Relaxed structures: CsAuTe2Se

In CsAuTe2Se, one Au atom in 6 was replaced by Pd, Ag or Hg. All runs used one cell of 30 atoms, in which the atoms and the lattice relaxed.

CsAuTe2Se (C2/c), relaxed in r2SCAN (our DFT code):
{"group": "C2/c", "cell": {"a": 6.959, "b": 13.656, "c": 8.271, "beta": 105.58}, "sites": [["Au", "4e", 0, 0.4477, 0.75], ["Cs", "4e", 0, 0.18, 0.75], ["Se", "4e", 0, 0.1854, 0.25], ["Te", "8f", 0.2356, 0.4297, 0.5542]]}

CsAuTe2Se (C2/c), relaxed in PBEsol (our DFT code):
{"group": "C2/c", "cell": {"a": 6.827, "b": 13.231, "c": 8.054, "beta": 108.69}, "sites": [["Au", "4e", 0, 0.444, 0.75], ["Cs", "4e", 0, 0.1706, 0.75], ["Se", "4e", 0, 0.2034, 0.25], ["Te", "8f", 0.2225, 0.4199, 0.544]]}

CsAuTe2Se (C2/c), relaxed in HISS (our DFT code):
{"group": "C2/c", "cell": {"a": 6.915, "b": 13.686, "c": 8.425, "beta": 104.98}, "sites": [["Au", "4e", 0, 0.4453, 0.75], ["Cs", "4e", 0, 0.176, 0.75], ["Se", "4e", 0, 0.1831, 0.25], ["Te", "8f", 0.2411, 0.4293, 0.5622]]}

CsAuTe2Se (C2/c), relaxed in optB88-vdW (CP2K):
{"group": "C2/c", "cell": {"a": 7.11, "b": 13.596, "c": 8.131, "beta": 108.28}, "sites": [["Au", "4e", 0, 0.4382, 0.75], ["Cs", "4e", 0, 0.171, 0.75], ["Se", "4e", 0, 0.2021, 0.25], ["Te", "8f", 0.2286, 0.4221, 0.547]]}

Pd substituting for Au in CsAuTe2Se (C2/c), 1 in 6, relaxed in r2SCAN (our DFT code):
30
Lattice="1.0204 -6.6445 8.2011 1.0187 6.6351 8.1943 -9.4891 -0.0028 7.4846" pbc="T T T"
Te -3.146 0.872 4.231
Au -5.248 0.344 5.688
Cs -1.863 -2.33 5.965
Se -1.865 2.359 5.967
Te -7.418 0.182 7.171
Te -0.581 0.872 7.7
Te -4.388 -0.589 8.436
Pd -6.607 0.029 9.708
Cs 0.277 -4.128 9.878
Se -3.093 -2.276 9.97
Se 0.386 4.365 10.156
Au 0.417 -0.543 10.301
Cs -2.987 2.511 10.252
Te -8.827 -0.584 10.979
Te -1.723 -0.911 11.743
Te -5.796 0.184 12.244
Te 1.418 0.93 12.867
Cs -7.996 3.927 13.274
Se -4.499 2.154 13.644
Au -7.967 0.343 13.727
Se -7.692 -4.487 13.977
Au -0.842 0.716 14.165
Cs -4.204 -2.714 14.329
Te -3.103 0.928 15.462
Te -6.931 -0.707 16.309
Te 0.036 -0.917 16.584
Se -5.59 -2.33 17.903
Cs -5.59 2.824 17.903
Au -2.106 -0.551 18.023
Te -4.247 -0.712 19.5

Ag substituting for Au in CsAuTe2Se (C2/c), 1 in 6, relaxed in r2SCAN (our DFT code):
30
Lattice="0.843 -6.7933 8.0629 0.843 6.7933 8.0629 -9.5652 0 7.5722" pbc="T T T"
Te -3.267 0.961 4.268
Au -5.415 0.698 5.711
Cs -1.97 -2.436 5.925
Se -1.97 2.526 5.925
Te -7.548 0.921 7.192
Te -0.672 0.961 7.581
Te -4.597 -0.981 8.193
Te -1.118 5.832 8.399
Ag -6.752 -0.537 9.711
Se -3.319 -2.524 9.887
Cs -3.294 2.425 9.902
Cs 0.197 -4.368 10.01
Se 0.222 4.269 10.025
Au 0.169 -0.71 10.055
Te -8.907 -0.981 11.228
Te -1.979 -0.961 11.513
Te -5.957 0.921 12.229
Te 1.015 0.961 12.523
Cs -8.081 4.34 13.601
Se -8.07 -4.28 13.681
Au -8.09 0.698 13.71
Se -4.592 2.513 13.803
Cs -4.581 -2.453 13.884
Au -1.127 0.696 13.987
Te -3.268 0.961 15.452
Te -7.251 -0.95 16.162
Se -5.909 -2.53 17.774
Cs -5.909 2.482 17.774
Au -2.423 -0.71 17.92
Te -4.568 -0.95 19.385

Ag substituting for Au in CsAuTe2Se (C2/c), 1 in 6, relaxed in PBEsol (our DFT code):
30
Lattice="0.6088 -6.6202 7.6242 0.6088 6.6202 7.6242 -9.6263 0 7.4445" pbc="T T T"
Te -3.395 1.105 4.058
Au -5.462 0.766 5.593
Cs -2.102 -2.244 5.673
Se -2.102 2.754 5.673
Te -0.809 1.105 7.288
Te -4.857 -1.167 7.8
Te -1.384 5.554 7.94
Ag -6.915 -0.653 9.395
Cs -3.579 2.221 9.395
Se -3.525 -2.741 9.461
Au -0.122 -0.758 9.51
Se -0.071 3.879 9.51
Cs -0.016 -4.4 9.576
Te -8.974 -1.167 10.991
Te -2.212 -1.066 11.031
Te -6.304 1.103 11.654
Te 0.595 1.041 11.771
Se -8.311 -3.926 13.167
Cs -4.942 -2.227 13.21
Au -8.368 0.766 13.198
Se -4.911 2.694 13.248
Cs -8.28 4.393 13.205
Au -1.493 0.732 13.297
Te -6.918 -5.517 14.761
Te -3.582 1.041 14.824
Te -7.656 -1.051 15.43
Se -6.307 -2.672 17.02
Cs -6.307 2.245 17.02
Au -2.865 -0.758 17.085
Te -4.957 -1.051 18.609

Ag substituting for Au in CsAuTe2Se (C2/c), 1 in 6, relaxed in HSE06 (our DFT code):
30
Lattice="0.8247 -6.8852 8.2346 0.8247 6.8852 8.2346 -9.5693 0 7.7556" pbc="T T T"
Te -3.269 0.969 4.414
Au -5.42 0.727 5.843
Cs -1.98 -2.414 6.056
Se -1.98 2.505 6.056
Te -7.552 0.92 7.314
Te -0.691 0.969 7.698
Te -4.602 -0.984 8.425
Te -1.127 5.925 8.63
Ag -6.765 -0.558 9.934
Se -3.342 -2.5 10.112
Cs -3.31 2.411 10.113
Cs 0.175 -4.474 10.234
Se 0.207 4.385 10.235
Au 0.142 -0.74 10.274
Te -8.927 -0.984 11.443
Te -2.009 -0.96 11.717
Te -5.977 0.92 12.554
Te 0.991 0.961 12.842
Cs -8.093 4.444 13.917
Se -8.094 -4.4 14.003
Au -8.109 0.727 14.025
Se -4.611 2.485 14.1
Cs -4.612 -2.441 14.186
Au -1.155 0.724 14.291
Te -3.301 0.961 15.739
Te -7.281 -0.957 16.576
Se -5.94 -2.505 18.169
Cs -5.94 2.464 18.169
Au -2.453 -0.74 18.307
Te -4.599 -0.957 19.761

Ag substituting for Au in CsAuTe2Se (C2/c), 1 in 6, relaxed in HISS (our DFT code):
30
Lattice="0.7568 -6.8522 8.15 0.7568 6.8522 8.15 -9.5678 0 7.7565" pbc="T T T"
Te -3.29 1.045 4.4
Au -5.426 0.794 5.828
Cs -2.014 -2.332 6.014
Se -2.014 2.581 6.014
Te -0.737 1.045 7.628
Te -4.643 -1.057 8.387
Te -1.198 5.812 8.557
Ag -6.797 -0.612 9.892
Se -3.396 -2.576 10.044
Cs 0.092 -4.523 10.118
Cs -3.362 2.329 10.06
Se 0.126 4.277 10.134
Au 0.063 -0.812 10.178
Te -8.952 -1.057 11.398
Te -2.072 -1.04 11.621
Te -6.051 0.983 12.484
Te 0.877 1.039 12.721
Cs -8.157 4.486 13.827
Se -8.146 -4.299 13.944
Au -8.168 0.794 13.956
Se -4.692 2.553 13.991
Cs -4.681 -2.366 14.108
Au -1.257 0.797 14.164
Te -6.787 -5.869 15.451
Te -3.39 1.039 15.608
Te -7.372 -1.021 16.481
Se -6.041 -2.569 18.042
Cs -6.041 2.394 18.042
Au -2.577 -0.812 18.15
Te -4.709 -1.021 19.604

Ag substituting for Au in CsAuTe2Se (C2/c), 1 in 6, relaxed in optB88-vdW (CP2K):
30
Lattice="0.735 -6.7808 7.7819 0.735 6.7808 7.7819 -9.908 0 7.4722" pbc="T T T"
Te -3.433 1.051 4.102
Au -5.636 0.826 5.573
Cs -2.109 -2.283 5.759
Se -2.109 2.716 5.759
Te -0.786 1.051 7.416
Te -4.849 -1.042 7.951
Te -1.317 5.684 8.047
Ag -7.063 -0.678 9.495
Cs 0.001 -4.502 9.58
Se -3.551 -2.733 9.616
Au 0.019 -0.871 9.747
Cs -3.485 2.279 9.72
Se 0.067 4.048 9.684
Te -9.278 -1.042 11.039
Te -2.167 -1.097 11.253
Te -6.299 1.019 11.92
Te 0.783 1.11 11.996
Cs -8.545 4.456 13.171
Se -8.464 -4.017 13.301
Au -8.491 0.826 13.417
Au -1.374 0.869 13.541
Se -4.927 2.763 13.471
Cs -4.847 -2.325 13.601
Te -7.093 -5.762 14.852
Te -3.532 1.11 15.085
Te -7.71 -1.081 15.697
Se -6.328 -2.785 17.277
Au -2.768 -0.871 17.334
Cs -6.328 2.359 17.277
Te -4.947 -1.081 18.857

Hg substituting for Au in CsAuTe2Se (C2/c), 1 in 6, relaxed in r2SCAN (our DFT code):
30
Lattice="1.1701 -6.6618 8.4318 1.1701 6.6618 8.4318 -9.3738 0 7.5191" pbc="T T T"
Te -3.05 0.698 4.364
Au -5.25 0.444 5.733
Cs -1.758 -2.619 6.096
Se -1.758 2.211 6.096
Te -7.5 0.676 7.021
Te -0.467 0.698 7.828
Te -4.222 -0.652 8.388
Hg -6.445 -0.298 9.855
Se -2.989 -2.18 10.175
Cs 0.487 -4.062 10.33
Cs -2.833 2.6 10.293
Se 0.643 4.482 10.448
Au 0.579 -0.492 10.497
Te -8.668 -0.652 11.322
Te -1.609 -0.714 11.903
Te -5.39 0.676 12.689
Te 1.545 0.769 13.071
Cs -7.727 4.045 13.749
Se -7.638 -4.381 13.866
Au -7.641 0.444 13.978
Se -4.082 2.281 14.276
Cs -3.994 -2.616 14.393
Au -0.588 0.456 14.527
Te -2.722 0.769 15.984
Te -6.626 -0.789 16.6
Te 0.432 -0.714 17.152
Se -5.275 -2.312 18.287
Cs -5.275 2.515 18.287
Au -1.755 -0.492 18.558
Te -3.925 -0.789 19.974

Hg substituting for Au in CsAuTe2Se (C2/c), 1 in 6, relaxed in PBEsol (our DFT code):
30
Lattice="1.1661 -6.4008 8.4229 1.1661 6.4008 8.4229 -9.1087 0 7.4789" pbc="T T T"
Te -2.947 0.593 4.305
Au -5.112 0.262 5.716
Cs -1.694 -2.577 6.081
Se -1.694 2.109 6.081
Te -7.353 0.534 7.012
Te -0.442 0.593 7.858
Te -4.05 -0.522 8.316
Hg -6.248 -0.1 9.821
Se -2.906 -2.069 10.154
Cs 0.475 -3.829 10.291
Cs -2.697 2.572 10.294
Se 0.683 4.332 10.431
Au 0.571 -0.335 10.481
Te -8.447 -0.522 11.325
Te -1.566 -0.642 11.941
Te -5.144 0.534 12.63
Te 1.573 0.682 13.01
Cs -7.485 3.782 13.624
Se -7.389 -4.211 13.84
Au -7.385 0.262 13.925
Se -3.942 2.19 14.224
Cs -3.846 -2.619 14.44
Au -0.528 0.328 14.504
Te -2.629 0.682 15.998
Te -6.395 -0.679 16.52
Te 0.51 -0.642 17.067
Se -5.082 -2.221 18.244
Cs -5.082 2.525 18.244
Au -1.627 -0.335 18.528
Te -3.77 -0.679 19.967

Hg substituting for Au in CsAuTe2Se (C2/c), 1 in 6, relaxed in HSE06 (our DFT code):
30
Lattice="1.1629 -6.7848 8.5813 1.1629 6.7848 8.5813 -9.3683 0 7.6597" pbc="T T T"
Te -3.014 0.69 4.489
Au -5.22 0.466 5.837
Cs -1.761 -2.651 6.206
Se -1.761 2.187 6.206
Te -7.464 0.643 7.127
Te -0.508 0.69 7.922
Te -4.206 -0.617 8.61
Hg -6.445 -0.308 10.035
Se -2.989 -2.123 10.368
Cs 0.457 -4.15 10.478
Cs -2.815 2.634 10.514
Se 0.63 4.662 10.624
Au 0.586 -0.52 10.703
Te -8.684 -0.617 11.461
Te -1.608 -0.68 12.089
Te -5.425 0.643 12.943
Te 1.547 0.76 13.362
Cs -7.724 4.151 14.007
Se -7.627 -4.557 14.135
Au -7.67 0.466 14.234
Se -4.099 2.228 14.517
Cs -4.003 -2.634 14.645
Au -0.598 0.471 14.787
Te -2.743 0.76 16.212
Te -6.617 -0.797 16.951
Te 0.413 -0.68 17.485
Se -5.282 -2.292 18.617
Cs -5.282 2.493 18.617
Au -1.781 -0.52 18.871
Te -3.946 -0.797 20.282

Hg substituting for Au in CsAuTe2Se (C2/c), 1 in 6, relaxed in optB88-vdW (CP2K):
30
Lattice="1.1098 -6.4751 8.38 1.1098 6.4751 8.38 -9.6028 0 7.5718" pbc="T T T"
Te -3.135 0.776 4.298
Au -5.36 0.447 5.721
Cs -1.846 -2.403 6.083
Se -1.846 2.353 6.083
Te -7.685 0.627 7.014
Te -0.557 0.776 7.868
Te -4.36 -0.688 8.381
Hg -6.647 -0.101 9.869
Cs 0.371 -4.076 10.118
Se -3.123 -2.367 10.137
Cs -2.953 2.4 10.428
Se 0.542 4.108 10.409
Au 0.472 -0.557 10.487
Te -8.934 -0.688 11.357
Te -1.733 -0.891 11.947
Te -5.609 0.627 12.724
Te 1.428 0.914 12.951
Cs -8.052 3.97 13.556
Se -7.868 -4.018 13.893
Au -7.934 0.447 14.017
Se -4.317 2.457 14.224
Au -0.736 0.554 14.463
Cs -4.133 -2.505 14.562
Te -2.9 0.914 15.975
Te -6.927 -0.826 16.586
Te 0.262 -0.891 16.979
Se -5.537 -2.479 18.249
Cs -5.537 2.5 18.249
Au -1.944 -0.557 18.439
Te -4.148 -0.826 19.911
